Relaxed crystal structures

Ba3SbI3 (Pm-3m), relaxed in HSEsol:
{"group": "Pm-3m", "cell": {"a": 6.934}, "sites": [["Sb", "1a", 0, 0, 0], ["Ba", "3d", 0.5, 0, 0], ["I", "3c", 0, 0.5, 0.5]]}

Ba2SbI (R-3m), relaxed in HSEsol:
{"group": "R-3m", "cell": {"a": 5.016, "c": 24.514}, "sites": [["Sb", "3a", 0, 0, 0], ["I", "3b", 0, 0, 0.5], ["Ba", "6c", 0, 0, 0.2609]]}

KNa2Sb (P-3m1), relaxed in HSEsol:
{"group": "P-3m1", "cell": {"a": 5.419, "c": 10.22}, "sites": [["Sb", "2d", "1/3", "2/3", 0.231], ["Na", "2c", 0, 0, 0.2078], ["Na", "2d", "1/3", "2/3", 0.9248], ["K", "2d", "1/3", "2/3", 0.5937]]}

KNa2Sb (Pmmn), relaxed in HSEsol:
{"group": "Pmmn", "origin": 2, "cell": {"a": 6.868, "b": 5.327, "c": 7.314}, "sites": [["Sb", "2a", 0.25, 0.25, 0.2284], ["K", "2b", 0.75, 0.25, 0.429], ["Na", "4f", 0.5218, 0.25, 0.8806]]}
